Relaxed surfaces of TlNiS (I41/a)

Miller indices refer to the conventional cell with roughly a = 5.4 Å, c = 32.8 Å. A slab's termination, or an adsorbate's site, needn't be the most stable one. Unless it was free, the lattice is the bulk crystal's, which may come from another functional.

A (110) slab (24 Ni, 24 S and 24 Tl atoms, net moment 16.5 μB), relaxed in r2SCAN+rVV10:
72
Lattice="7.6141 0 0 -3.807 16.0673 0 0 0 24.3713" pbc="T T F"
Tl 4.715 1.478 6.726
Tl 0.844 1.613 6.735
Tl 4.806 9.755 6.798
Tl 1.074 9.887 6.804
S 4.806 6.813 7.079
S 0.903 14.63 7.146
S 1.029 7.004 7.341
S -2.929 14.853 7.401
Ni -1.019 7.698 7.916
Ni 3.054 7.726 7.99
Ni -0.879 15.572 7.95
Ni 2.653 15.575 8.023
Tl -0.887 5.208 9.064
Tl 2.956 5.248 9.118
S 2.667 1.266 9.209
S -0.753 9.403 9.236
Tl -0.992 13.123 9.166
S 6.732 1.234 9.33
Tl 2.797 13.147 9.252
Ni 0.982 7.895 9.435
S 2.78 9.375 9.389
Ni -2.888 15.863 9.446
Ni 4.684 0.481 9.561
Ni 4.836 8.638 9.566
S 5.002 6.892 11.05
Ni 2.942 7.746 11.086
S 0.729 14.857 11.118
Ni 2.775 15.746 11.101
Tl 0.966 2.842 11.238
Tl 4.738 2.837 11.169
Ni 2.723 0.277 11.251
Ni -0.805 8.398 11.262
Tl 4.796 10.913 11.301
S 0.905 6.862 11.411
Tl 0.904 10.854 11.4
S -2.815 14.857 11.459
S 6.622 1.21 12.913
Tl 2.903 5.214 12.972
S 2.902 9.205 12.96
Tl -0.989 5.154 13.07
Ni 4.613 7.669 13.109
Tl 2.841 13.226 13.134
Ni 1.084 15.79 13.121
Tl -0.931 13.23 13.202
Ni 1.032 0.321 13.271
S 3.078 1.21 13.253
Ni 0.865 8.321 13.286
S -1.195 9.175 13.322
Ni -1.029 7.429 14.805
Ni -0.877 15.586 14.811
Ni 6.695 0.204 14.926
Ni 2.825 8.172 14.937
S 1.027 6.692 14.983
S -2.925 14.833 15.041
Tl 1.01 2.92 15.119
S 4.56 6.664 15.135
Tl 4.799 2.945 15.205
S 1.14 14.802 15.162
Tl 0.851 10.819 15.253
Tl 4.694 10.859 15.307
Ni 1.154 0.492 16.349
Ni 4.686 0.495 16.421
Ni 0.753 8.341 16.381
Ni 4.826 8.37 16.455
S 6.736 1.214 16.97
S 2.778 9.063 17.03
S 2.904 1.437 17.225
S -0.999 9.254 17.293
Tl 2.733 6.18 17.567
Tl -0.999 6.312 17.573
Tl 2.963 14.455 17.637
Tl -0.908 14.589 17.645

A (001) slab (8 Ni, 8 S and 8 Tl atoms, net moment 7.7 μB), relaxed in r2SCAN+rVV10:
24
Lattice="5.384 0 0 0 5.384 0 0 0 28.0896" pbc="T T F"
Tl 1.346 0.1 7.197
Tl 4.038 2.592 7.197
S 1.35 2.988 8.862
S 4.034 5.088 8.862
Ni 0 1.346 9.535
Ni 2.692 1.346 9.549
Ni 0 4.038 10.478
Ni 2.692 4.038 10.501
S 1.339 0.301 11.152
S 4.045 2.391 11.152
Tl 1.37 2.769 12.843
Tl 4.014 5.307 12.843
Tl 1.269 0.024 15.247
Tl 4.115 2.668 15.247
S 1.647 2.699 16.938
S 3.737 5.377 16.938
Ni 0 1.346 17.588
Ni 0 4.038 17.611
Ni 2.692 1.346 18.541
Ni 2.692 4.038 18.555
S 1.05 0.004 19.228
S 4.334 2.688 19.228
Tl 3.938 0 20.892
Tl 1.446 2.692 20.892

A (116) slab (32 Ni, 32 S and 32 Tl atoms, net moment 20.9 μB), relaxed in r2SCAN+rVV10 with the first 44 atoms held:
96
Lattice="7.6141 0 0 0 19.7129 0 0 0 28.5922" pbc="T T F"
Ni 4.759 1.169 11.673
Ni 6.662 11.026 11.673
Tl 6.629 8.072 11.828
Tl 2.889 7.995 11.936
Tl 4.825 5.012 12.028
Tl 0.885 4.973 12.083
Ni 0.952 1.998 12.262
Ni 2.855 11.854 12.262
S 3.079 2.628 12.432
S 1.175 19.415 12.688
S 6.439 2.365 12.802
S 4.536 19.152 13.057
Ni 6.662 0.069 13.227
Ni 4.759 9.926 13.227
Tl 6.729 16.807 13.406
Tl 2.789 16.768 13.461
Tl 4.725 13.785 13.553
Tl 0.985 13.708 13.662
Ni 2.855 0.898 13.816
Ni 0.952 10.755 13.816
S 6.435 11.379 13.986
S 0.725 8.454 14.242
S 3.082 11.121 14.35
S 4.986 8.195 14.606
Ni 2.855 8.82 14.776
Ni 0.952 18.676 14.776
Tl 2.822 5.867 14.931
Tl 6.696 5.789 15.039
Tl 1.018 2.807 15.131
Tl 4.692 2.768 15.186
Ni 6.662 9.649 15.365
Ni 4.759 19.505 15.365
S 6.886 0.422 15.535
S 4.982 17.209 15.791
S 2.632 0.159 15.905
S 0.729 16.947 16.16
Ni 0.952 7.72 16.33
Ni 2.855 17.577 16.33
Tl 2.922 14.601 16.509
Tl 6.596 14.562 16.564
Tl 0.918 11.579 16.656
Tl 4.792 11.502 16.765
Ni 4.759 8.549 16.919
Ni 6.662 18.406 16.919
Tl 6.78 2.849 7.36
Tl 2.834 3.097 7.405
S 0.867 13.238 8.152
S 4.787 13.209 8.186
Tl 2.717 10.475 8.703
Tl 6.547 10.661 8.65
Ni 2.834 13.303 8.964
Ni 6.63 13.563 9.193
S 6.689 4.847 9.413
S 2.815 5.202 9.394
S 4.909 1.831 9.542
Ni 4.61 3.992 9.535
Ni 1.102 3.875 9.589
S 0.769 1.717 9.814
Tl 0.825 15.776 9.87
Tl 4.748 15.738 9.951
Ni 2.853 2.189 10.213
Ni 0.92 12.295 10.292
Tl 2.887 19.01 10.264
Tl 6.629 19.016 10.391
Ni 4.684 12.967 10.645
Ni 6.602 2.977 10.697
S 4.538 10.642 11.109
S 2.625 13.674 11.057
S 6.752 13.366 11.318
S 1.159 10.421 11.454
S 2.648 9.154 17.138
S 4.67 6.208 17.274
S 1.182 5.9 17.535
S 6.884 8.932 17.483
Ni 6.737 6.607 17.947
Ni 4.819 16.597 17.895
Tl 4.792 0.559 18.201
Tl 0.92 0.565 18.329
Ni 2.887 7.279 18.3
Ni 0.954 17.386 18.379
Tl 6.673 3.836 18.641
Tl 2.982 3.799 18.723
S 3.038 17.858 18.778
Ni 2.705 15.7 19.004
S 6.512 17.744 19.05
Ni 6.811 15.582 19.057
S 0.992 14.373 19.198
S 4.732 14.728 19.179
Ni 4.791 6.012 19.4
Ni 0.973 6.272 19.629
Tl 4.875 8.913 19.942
Tl 1.09 9.1 19.89
S 2.94 6.337 20.44
S 6.634 6.365 20.406
Tl 0.973 16.477 21.187
Tl 4.642 16.726 21.232

A (105) slab (24 Ni, 24 S and 24 Tl atoms, net moment 14.6 μB), relaxed in r2SCAN+rVV10 with the first 32 atoms held:
72
Lattice="5.384 0 0 -2.692 20.9601 0 0 0 28.3857" pbc="T T F"
S 2.695 13.092 11.655
Ni 1.346 3.282 11.801
S 0.318 5.396 11.814
Tl 0.023 18.095 11.827
S 5.066 1.95 12.445
Tl 2.669 10.211 12.431
Ni 4.038 4.064 12.457
S -0.003 15.215 12.603
Tl 2.763 6.69 12.931
S -0.003 11.772 13.231
Tl 2.763 19.857 13.427
Ni -1.346 13.677 13.486
Ni 1.346 13.68 13.489
Ni 1.346 1.556 13.868
S 2.374 3.664 13.881
Tl 2.669 16.275 14
Tl 0.023 8.573 14.386
S 3.01 0.224 14.505
Ni 4.038 2.333 14.518
Ni -1.346 11.172 14.899
Ni 1.346 11.169 14.897
Tl -0.071 4.991 14.959
S 2.695 13.077 15.155
Tl -0.071 18.159 15.454
S 2.695 9.634 15.782
S 0.318 1.939 15.941
Ni -1.346 20.784 15.929
Tl 0.023 14.638 15.955
Ni 4.038 0.607 16.584
Tl 2.669 6.754 16.558
S 2.374 19.453 16.572
S -0.003 11.757 16.731
Tl 4.145 6.984 6.531
Tl 2.702 16.19 7.31
S 1.48 5.677 7.825
S 0.003 18.284 8.387
Ni 0.123 6.985 8.848
Ni 2.749 7.048 8.879
S 0.015 15.174 9.106
Tl 0.097 2.699 9.151
Tl 1.485 9.358 9.204
Ni -1.271 16.956 9.554
Ni 1.291 16.966 9.555
Tl 2.659 19.541 9.587
Ni 1.317 5.078 9.913
S 4.174 7.963 10.195
Tl -0.151 12.05 10.229
S 3.034 3.817 10.416
Ni 3.962 5.823 10.602
Ni -1.334 14.647 10.788
Ni 1.342 14.647 10.803
S 2.703 16.471 11.078
Tl 2.6 0.696 11.276
Tl 2.765 3.27 17.088
S -0.002 8.379 17.317
Ni 1.356 10.207 17.584
Ni 4.027 10.203 17.581
Tl 2.612 16.566 17.767
S 2.406 0.383 18.073
Tl 2.698 12.798 18.162
Ni -1.531 19.452 18.271
S -0.054 17.73 18.45
Ni 1.161 19.682 18.474
Tl 0.03 5.354 18.792
Ni 1.412 7.916 18.845
Ni 3.969 7.91 18.84
S 2.694 9.702 19.28
Tl -0.139 1.466 19.359
S 2.692 6.597 20.021
S 2.629 19.682 20.172
Tl -0.006 8.673 21.088
Tl -0.058 18.665 21.169

A (105) slab (40 Ni, 40 S and 40 Tl atoms, net moment 29.3 μB), relaxed in r2SCAN+rVV10 with the first 32 atoms held:
120
Lattice="5.384 0 0 -2.692 20.9601 0 0 0 36.64" pbc="T T F"
S 2.695 9.634 15.782
S 0.318 1.939 15.941
Ni -1.346 20.784 15.929
Tl 0.023 14.638 15.955
Ni 4.038 0.607 16.584
Tl 2.669 6.754 16.558
S 2.374 19.453 16.572
S -0.003 11.757 16.731
Tl 2.763 3.233 17.059
S -0.003 8.314 17.358
Ni 1.346 10.223 17.616
Ni 4.038 10.22 17.613
Tl 2.763 16.4 17.554
S 2.374 0.207 18.008
Ni -1.346 19.059 17.995
Tl 2.669 12.818 18.127
Tl 0.023 5.116 18.513
S 0.318 17.727 18.632
Ni 1.346 19.835 18.645
Ni 1.346 7.711 19.024
Ni 4.038 7.714 19.027
Tl -0.071 1.534 19.086
S 2.695 9.62 19.282
Tl -0.071 14.701 19.581
S 2.695 6.177 19.909
Tl 0.023 11.18 20.082
Ni -1.346 17.327 20.056
S -2.374 19.442 20.068
Tl 2.669 3.296 20.686
S 2.374 15.995 20.699
Ni 1.346 18.11 20.711
S -0.003 8.3 20.858
Tl 4.244 7.158 6.728
Tl 2.663 16.403 7.391
S 1.594 5.817 7.99
S -0.023 18.488 8.483
Ni 0.237 7.101 9.039
Ni 2.87 7.149 9.092
Tl 0.195 2.837 9.166
S -0.023 15.387 9.178
Tl 1.588 9.467 9.296
Ni -1.307 17.154 9.642
Tl 2.653 19.736 9.631
Ni 1.266 17.165 9.651
Ni 1.41 5.165 10.065
Tl -0.172 12.207 10.206
S 4.302 8.027 10.424
S 3.131 3.889 10.486
Ni 4.101 5.858 10.763
Ni -1.355 14.831 10.86
Ni 1.294 14.86 10.871
Tl 2.652 0.758 11.239
S 2.678 16.643 11.165
S 2.633 13.239 11.564
Ni 1.475 3.307 11.901
Tl 0.024 18.29 11.922
S 0.42 5.341 11.997
S -0.226 1.947 12.389
Tl 2.621 10.315 12.4
Ni 4.108 3.988 12.546
S -0.036 15.306 12.712
Tl 2.771 6.793 12.995
S -0.019 11.807 13.204
Tl 2.783 19.912 13.401
Ni -1.378 13.697 13.454
Ni 1.322 13.724 13.497
Ni 1.37 1.565 13.893
S 2.427 3.662 13.96
Tl 2.651 16.298 14.132
Tl 0.02 8.608 14.343
S 3.017 0.209 14.492
Ni 4.072 2.278 14.5
Ni -1.366 11.167 14.861
Ni 1.33 11.187 14.901
Tl -0.06 4.999 15.033
S 2.686 13.079 15.138
Tl -0.08 18.167 15.482
Tl 0.078 20.724 21.157
S -0.009 4.862 21.506
Tl 2.765 12.978 21.631
Ni 1.341 6.753 21.739
Ni 4.035 6.76 21.748
S -0.315 17.717 22.146
Tl 2.664 9.312 22.248
Ni -1.387 15.637 22.188
Tl 0.027 1.68 22.513
S 0.285 14.28 22.718
Ni 1.357 16.372 22.761
Ni 1.334 4.276 23.181
Ni 4.043 4.302 23.198
Tl 2.61 19.008 23.22
S 2.681 6.191 23.444
Tl -0.088 11.22 23.647
S 2.698 2.69 23.93
Tl -0.022 7.66 24.235
Ni -1.314 13.963 24.239
S 2.963 16.025 24.258
S 2.481 12.484 24.688
Ni 1.313 14.609 24.75
Tl -0.036 20.706 24.706
S -0.003 4.777 25.109
Tl 0.081 17.291 25.365
S -0.011 1.357 25.477
Ni 1.366 3.16 25.771
Ni 4.012 3.165 25.786
Tl 2.636 9.611 25.995
S -0.241 14.397 26.332
Tl 2.686 5.77 26.459
Ni -1.503 12.504 26.461
S -0.022 10.779 26.615
Ni 1.223 12.715 26.571
Ni 1.406 0.863 26.996
Ni 3.965 0.869 27.003
Tl 2.711 19.276 26.982
S 2.685 2.641 27.474
Tl 2.555 15.427 27.63
S -0.001 20.496 28.169
S 2.628 12.651 28.335
Tl -0.002 1.615 29.254
Tl -0.044 11.669 29.335

A (112) slab (24 Ni, 24 S and 24 Tl atoms, net moment 12.5 μB), relaxed in r2SCAN+rVV10 with the first 26 atoms held:
72
Lattice="7.6141 0 0 0 16.5121 0 0 0 25.0307" pbc="T T F"
Tl 0.885 10.781 10.422
Tl 2.922 4.854 10.904
Tl 6.596 4.838 10.97
S 0.725 14.817 11.114
Ni 4.759 7.101 11.472
S 4.986 14.714 11.549
Ni 2.855 15.357 11.472
S 3.079 8.738 11.626
Ni 0.952 8.091 11.706
Ni 6.662 16.347 11.706
S 6.439 8.634 12.068
Tl 0.918 2.109 12.176
Tl 4.792 2.078 12.306
Tl 2.822 12.679 12.725
Tl 6.696 12.648 12.854
S 1.175 6.123 12.963
Ni 6.662 6.666 13.325
Ni 0.952 14.922 13.325
S 4.536 6.018 13.404
S 2.628 0.042 13.482
Ni 2.855 7.656 13.559
Ni 4.759 15.912 13.559
S 6.889 16.452 13.917
Tl 1.018 9.918 14.061
Tl 4.692 9.903 14.126
Tl 6.729 3.976 14.609
Tl 2.827 7.245 6.807
Tl 6.777 6.994 6.859
S 1.015 15.799 7.206
S 4.744 15.872 7.482
Tl 0.965 2.176 7.75
Tl 4.631 2.3 7.863
S 2.813 9.949 7.881
S 6.675 9.636 8.037
Ni 6.774 16.285 8.152
Ni 2.775 16.42 8.273
Ni 4.614 8.882 8.447
Ni 1.084 8.801 8.527
Tl 6.64 13.606 8.883
Tl 2.763 13.659 8.864
S 4.893 6.882 9.249
S 0.767 6.881 9.531
Ni 2.842 7.488 9.744
Ni 4.833 15.972 9.742
Ni 0.956 0.284 9.949
S 6.511 1.047 9.866
Ni 6.602 8.345 9.897
S 3.041 0.872 10.182
Tl 4.726 10.906 10.273
Tl 2.889 3.851 14.758
S 4.574 13.884 14.849
Ni 1.012 6.411 15.133
Ni 6.658 14.473 15.082
S 1.103 13.71 15.165
Ni 4.772 7.269 15.286
Ni 2.781 15.297 15.289
S 6.847 7.876 15.499
S 2.721 7.875 15.781
Tl 0.974 1.151 16.148
Tl 4.851 1.098 16.167
Ni 6.53 5.956 16.503
Ni 3 5.875 16.584
Ni 4.839 14.848 16.758
Ni 0.84 14.984 16.879
S 0.939 5.121 16.993
S 4.801 4.807 17.15
Tl 2.983 12.456 17.167
Tl 6.649 12.581 17.28
S 2.87 15.397 17.549
S 6.599 15.47 17.824
Tl 4.787 7.512 18.223
Tl 0.837 7.762 18.171

A (116) slab (32 Ni, 32 S and 32 Tl atoms, net moment 21.2 μB), relaxed in r2SCAN+rVV10:
96
Lattice="7.6141 0 0 0 19.7129 0 0 0 26.9201" pbc="T T F"
S 4.749 13.301 7.194
S 0.883 13.215 7.465
Tl 2.716 10.635 7.843
Tl 6.516 10.73 7.817
S 2.82 5.016 7.889
Tl 4.735 7.135 8.104
S 6.671 4.713 8.174
Tl 0.905 7.135 8.261
Ni 2.93 13.357 8.339
Ni 6.506 13.43 8.455
Ni 1.087 4.056 8.679
Ni 4.614 4.158 8.652
S 4.823 2.008 8.887
Tl 0.841 15.749 8.893
Tl 4.722 15.685 8.912
S 0.849 1.945 9.159
Tl 2.92 19.238 9.416
Tl 6.633 19.291 9.463
Ni 0.939 12.404 9.584
Ni 2.877 2.533 9.71
Ni 6.6 3.103 9.73
Ni 4.707 13.067 10.211
S 4.526 10.749 10.298
S 2.638 13.79 10.438
S 6.792 13.608 10.591
S 1.044 10.458 10.654
Ni 6.604 11.296 10.921
Ni 4.747 1.408 11.032
Tl 2.912 8.14 11.05
Tl 6.601 8.236 10.966
Tl 4.83 5.083 11.131
Tl 0.957 5.02 11.154
Ni 2.768 11.762 11.402
Ni 0.997 1.974 11.47
S 1.15 19.412 11.855
S 6.531 2.594 12.017
S 3.036 2.777 11.956
S 4.64 19.18 12.135
Tl 6.664 16.853 12.347
Ni 6.684 0.325 12.417
Ni 4.804 9.935 12.36
Tl 2.796 16.775 12.43
Ni 2.941 0.783 12.952
Tl 0.952 13.709 13.038
Tl 4.688 13.814 12.962
Ni 0.956 10.737 13.107
S 6.442 11.397 13.22
S 0.715 8.434 13.397
S 3.092 11.141 13.523
S 4.979 8.177 13.7
Ni 2.851 8.837 13.813
Tl 2.855 5.865 13.882
Tl 6.734 5.761 13.958
Ni 0.866 18.792 13.969
Tl 1.011 2.8 14.49
Ni 4.737 19.25 14.503
Tl 4.757 2.722 14.573
Ni 6.617 9.64 14.56
S 6.781 0.394 14.785
S 4.89 16.981 14.903
S 0.772 16.797 14.964
S 2.657 0.162 15.065
Ni 1.04 7.812 15.518
Ni 2.81 17.601 15.451
Tl 6.592 14.492 15.789
Tl 2.85 14.554 15.766
Tl 0.895 11.435 15.87
Ni 6.674 18.167 15.888
Ni 4.817 8.279 15.999
Tl 4.82 11.338 15.954
S 4.629 5.966 16.33
S 2.763 9.116 16.266
S 1.169 5.784 16.482
S 6.895 8.826 16.623
Ni 6.714 6.507 16.71
Ni 4.821 16.471 17.19
Ni 0.93 17.042 17.211
Ni 2.868 7.171 17.336
Tl 0.887 0.337 17.504
Tl 4.788 0.284 17.457
S 2.958 17.629 17.762
Tl 2.966 3.825 18.028
Tl 6.699 3.889 18.008
S 6.598 17.567 18.033
Ni 2.72 15.518 18.241
Ni 6.807 15.416 18.268
Ni 4.916 6.145 18.465
Ni 0.877 6.217 18.581
Tl 2.902 12.44 18.659
S 4.75 14.861 18.746
Tl 6.686 12.439 18.816
S 0.987 14.558 19.032
Tl 4.906 8.845 19.103
Tl 1.091 8.94 19.077
S 2.925 6.359 19.455
S 6.672 6.274 19.726

A (114) slab (32 Ni, 32 S and 32 Tl atoms, net moment 18.7 μB), relaxed in r2SCAN+rVV10:
96
Lattice="7.6141 0 0 3.807 17.7801 0 0 0 27.8088" pbc="T T F"
S 4.629 0.051 7.318
S 8.72 8.94 7.295
S 0.908 0.032 7.4
S 4.82 8.877 7.38
Ni 6.773 9.129 8.126
Ni 6.572 0.278 8.157
Tl 6.795 6.296 8.226
Tl 2.978 6.42 8.207
Tl 10.371 15.232 8.211
Tl 6.561 15.316 8.206
Ni 2.775 0.479 8.306
Ni 2.958 9.363 8.285
Tl 4.6 2.787 8.623
Tl 4.845 11.678 8.612
Tl 8.761 11.666 8.646
Tl 0.879 2.812 8.681
Ni 8.698 8.222 9.52
Ni 8.463 17.127 9.548
Ni 0.813 0.251 9.826
Ni 4.918 9.118 9.795
S 6.351 0.849 10.211
S 6.987 9.723 10.173
S 2.897 0.643 10.435
S 2.844 9.533 10.415
S 4.954 6.819 10.594
S 4.578 15.71 10.597
S 8.395 6.595 10.976
S 8.747 15.471 10.976
Ni 2.861 7.326 11.231
Ni 6.67 16.21 11.242
Ni 6.656 8.042 11.606
Tl 6.63 13.284 11.63
Ni 10.476 16.913 11.596
Tl 2.899 4.395 11.65
Tl 6.559 4.342 11.758
Tl 2.962 13.222 11.762
Tl 0.836 1.425 12.557
Tl 4.93 10.277 12.584
Tl 4.678 1.304 12.741
Tl 8.612 10.202 12.678
Ni 4.819 6.443 12.793
Ni 4.695 15.355 12.803
Ni 8.622 7.341 13.228
Ni 8.521 16.202 13.238
S 3.132 7.975 13.433
S 6.396 16.857 13.439
S 6.499 7.764 13.799
S 10.634 16.685 13.794
S 1.115 5.126 14.01
S 8.402 13.985 14.015
S 4.482 4.914 14.376
S 5.025 13.812 14.369
Ni 6.607 5.548 14.581
Ni 10.515 14.468 14.57
Ni 2.796 6.446 15.015
Ni 6.726 15.314 15.005
Tl 6.616 2.687 15.131
Tl 2.936 11.585 15.068
Tl 2.684 2.612 15.225
Tl 6.778 11.464 15.251
Tl 8.459 17.447 16.047
Tl 8.67 8.548 16.051
Ni 8.572 4.847 16.203
Tl 4.715 8.494 16.158
Ni 8.559 13.756 16.213
Tl 4.791 17.386 16.179
Ni 4.753 5.564 16.578
Ni 4.751 14.46 16.567
S 6.833 6.294 16.833
S 10.288 15.199 16.833
S 2.66 6.07 17.215
S 6.843 14.959 17.212
S 4.77 3.356 17.393
S 4.717 12.246 17.374
S 8.241 3.166 17.636
S 8.877 12.04 17.598
Ni 2.696 3.771 18.014
Ni 6.801 12.638 17.983
Ni 6.53 4.667 18.289
Ni 2.958 13.543 18.261
Tl 6.735 10.077 19.127
Tl 2.769 1.212 19.197
Tl 6.467 1.224 19.163
Tl 3.014 10.102 19.186
Ni 4.656 3.526 19.524
Ni 4.839 12.41 19.502
Tl 4.636 6.47 19.602
Tl 8.434 6.593 19.583
Tl 4.86 15.354 19.603
Tl 8.664 15.437 19.598
Ni 0.841 3.76 19.683
Ni 8.656 12.611 19.652
S 2.794 4.012 20.429
S 6.706 12.857 20.409
S 6.508 3.95 20.514
S 2.986 12.838 20.491

A (118) slab (32 Ni, 32 S and 32 Tl atoms, net moment 17.6 μB), relaxed in r2SCAN+rVV10:
96
Lattice="7.6141 0 0 3.807 22.1372 0 0 0 24.7734" pbc="T T F"
S 2.87 3.636 7.683
S 2.846 14.746 7.665
S 6.735 3.407 7.92
S 6.595 14.457 7.897
S 4.89 0.599 7.999
S 8.439 11.679 8.013
Tl 4.779 5.746 8.141
Tl 4.781 16.79 8.215
Tl 8.51 16.814 8.229
S 0.899 0.452 8.295
Ni 1.108 2.637 8.329
Ni 4.705 2.747 8.258
Tl 0.99 5.712 8.299
Tl 2.789 9.108 8.303
S 4.826 11.529 8.309
Ni 4.594 13.706 8.294
Ni 8.641 13.827 8.26
Tl 6.719 20.184 8.29
Tl 6.628 9.126 8.366
Tl 10.504 20.176 8.388
Ni 2.936 0.99 8.866
Ni 2.786 12.032 8.872
Ni 6.646 1.451 9.102
Ni 6.687 12.549 9.118
Ni 8.457 10.712 10.003
Ni 8.681 21.791 9.996
Ni 1.053 0.43 10.617
Ni 4.66 11.484 10.643
S 4.576 9.111 10.746
S 4.948 20.184 10.754
Tl 1.072 3.31 10.932
Tl 5.003 3.313 10.896
Tl 4.635 14.358 10.902
Tl 8.369 14.403 10.892
S 8.806 8.765 11.025
S 8.327 19.848 11.019
S 3.16 0.957 11.102
Tl 6.68 6.485 11.083
S 2.546 12.005 11.099
Tl 10.447 17.539 11.079
Tl 2.988 6.327 11.188
Tl 6.545 17.419 11.197
S 6.55 0.642 11.259
S 6.782 11.722 11.264
Ni 6.699 9.348 11.42
Ni 10.434 20.417 11.424
Ni 2.874 10.026 12.078
Ni 6.654 21.115 12.089
Ni 4.74 8.06 12.695
Ni 4.767 19.107 12.685
Ni 8.601 19.806 13.349
Ni 8.529 8.738 13.354
S 8.446 6.364 13.509
S 8.678 17.443 13.515
Tl 1.069 0.667 13.576
Tl 4.626 11.759 13.585
Tl 4.782 0.546 13.695
S 5.068 6.081 13.674
S 6.422 9.321 13.748
Tl 8.549 11.601 13.69
S 4.454 17.129 13.672
Tl 6.542 14.775 13.841
S 10.708 20.374 13.754
Tl 2.979 3.728 13.871
Tl 6.859 3.683 13.882
Tl 2.611 14.772 13.878
S 3.038 8.975 14.027
S 6.473 20.039 14.02
Ni 2.954 6.601 14.13
Ni 6.562 17.656 14.157
Ni 6.772 7.373 14.771
Ni 10.354 18.432 14.777
Ni 8.542 5.537 15.656
Ni 8.582 16.634 15.672
Ni 4.828 6.054 15.901
Ni 4.678 17.096 15.907
Tl 8.6 8.959 16.408
Ni 6.506 15.449 16.445
Tl 8.531 20.047 16.385
Tl 6.718 1.272 16.544
Ni 6.587 4.259 16.513
Ni 3.02 4.38 16.479
S 2.789 6.557 16.464
Tl 4.825 8.978 16.47
Tl 6.624 12.373 16.474
Ni 2.909 15.339 16.515
S 6.715 17.634 16.478
Tl 4.702 20.039 16.483
Tl 2.833 1.296 16.558
Tl 2.835 12.34 16.633
S 6.789 6.407 16.76
S 10.338 17.487 16.774
S 1.019 3.629 16.876
S 8.493 14.679 16.854
S 4.768 3.34 17.108
S 4.744 14.45 17.091

A (101) slab (16 Ni, 16 S and 16 Tl atoms, net moment 5.7 μB), relaxed in r2SCAN+rVV10 with the first 18 atoms held:
48
Lattice="5.384 0 0 -2.692 16.2912 0 0 0 25.2781" pbc="T T F"
Tl 0.071 12.831 10.867
S -2.374 14.522 11.124
Ni 1.346 6.979 11.228
Ni 4.038 6.975 11.227
S 3.01 0.436 11.494
Tl 0.071 2.118 11.802
Tl 2.715 4.479 12.102
S 2.689 8.411 12.51
Ni 1.346 14.898 12.555
Ni -1.346 15.905 12.723
S 0.003 6.1 12.768
Tl -0.023 10.033 13.176
Tl 2.621 12.394 13.476
S -0.318 14.076 13.784
Ni 1.346 7.533 14.05
Ni 4.038 7.537 14.051
S 2.374 16.282 14.154
Tl 2.621 1.681 14.411
Tl -1.402 14.03 6.595
S 2.694 8.771 7.297
Tl -0.011 10.406 7.557
Tl -0.005 6.055 7.907
Ni -0.039 15.893 8.077
Ni 2.621 15.948 8.131
S 1.311 14.243 8.156
S 1.316 1.232 8.352
Tl 3.964 2.282 8.822
Ni 1.402 8.263 8.967
Ni 3.976 8.254 8.975
S 2.687 6.523 9.539
Ni 1.208 15.244 10.1
Ni 1.249 0.004 10.189
Tl 2.711 10.539 10.193
S 0.001 8.7 10.516
S 2.685 5.833 14.75
Tl -0.039 4.016 15.031
Ni 1.153 14.776 15.303
Ni -1.511 15.151 15.39
S -0.001 7.916 15.775
Tl 2.688 9.382 16.025
S 2.641 13.352 16.15
Ni 1.269 6.186 16.279
Ni 4.094 6.202 16.283
S -0.031 16.001 16.845
Tl -0.106 1.068 17.128
Tl -0.066 13.165 17.591
Tl 2.677 4.097 17.756
S -0.014 5.611 17.94
